Trigonal Sc2PdAl3 from first principles

This crystal was modelled from Zr2PdAl3 (R-3m; itself a constructed crystal) by replacing Zr by Sc.

Method
Our DFT code relaxed the cell in r2SCAN, with our DFT code's soft PAW datasets, plane waves to 500 eV, Gaussian smearing of 0.1 eV. That geometry also served for PBEsol+SOC (VASP). A copy was also relaxed with the hybrid HSE06 (our DFT code) and PBEsol (our DFT code).

Computing times, on virtual CPUs of a shared AMD EPYC server
Method | k-points | One run
r2SCAN (our DFT code) | 8×8×8 | 44 s on 1 CPU
PBEsol (our DFT code) | 8×8×8 | 30 s on 1 CPU
PBEsol+SOC (VASP) | 8×8×8 | not given
MS1 (VASP) | 8×8×8 | not given
r2SCAN+D3(BJ) (our DFT code) | 8×8×8 | 31 s on 1 CPU
HSE06 (our DFT code) | 7×7×7 | 49 s on 4 CPUs
HSE12s (our DFT code) | 7×7×7 | 42 s on 4 CPUs
One run is the wall time to compute the 6-atom cell from scratch, at fixed geometry with those k-points, plus any analysis of its bands, orbitals and charges, which differs between methods.

HSE06 tends to make a metal's bands too wide and its moments too large, so a GGA is often nearer to measurement. The density of states is a broadened average over interpolated bands, and can be 20% or more from the value at the Fermi level itself.

Structure
The crystal is trigonal (R-3m). Its primitive cell in extended XYZ format, in Å:
6
Lattice="1.5446 4.2239 -2.6753 -3.0892 4.2239 0 1.5446 4.2239 2.6753" pbc="T T T"
Al 0.772 2.112 1.338
Al 0.772 2.112 -1.338
Al -1.545 2.112 0
Sc 0 4.756 0
Sc 0 7.915 0
Pd 0 0 0

Stability
At 0 K, r2SCAN finds no imaginary vibration at the zone centre.

Properties
Property | Method and value
Formation energy (eV/atom) | r2SCAN gives −0.757, HSE06 gives −0.787, PBEsol gives −0.712
Volume per atom (Å³) | r2SCAN gives 17.45, HSE06 gives 17.53, PBEsol gives 17.20
Bulk modulus (GPa) | PBEsol gives 109
Density of states at E_F (states/eV per atom) | r2SCAN gives 0.66, HSE06 gives 0.55, PBEsol gives 0.74, PBEsol+SOC gives 0.75
Shear modulus (GPa) | PBEsol gives 69
Debye temperature from elasticity (K) | PBEsol gives 504
Highest phonon at Γ (cm⁻¹) | r2SCAN gives 442, HSE06 gives 435, PBEsol gives 443

It has no band gap in r2SCAN, and the states at the Fermi level are mainly Sc d. It has none in HSE06 or HSE12s either.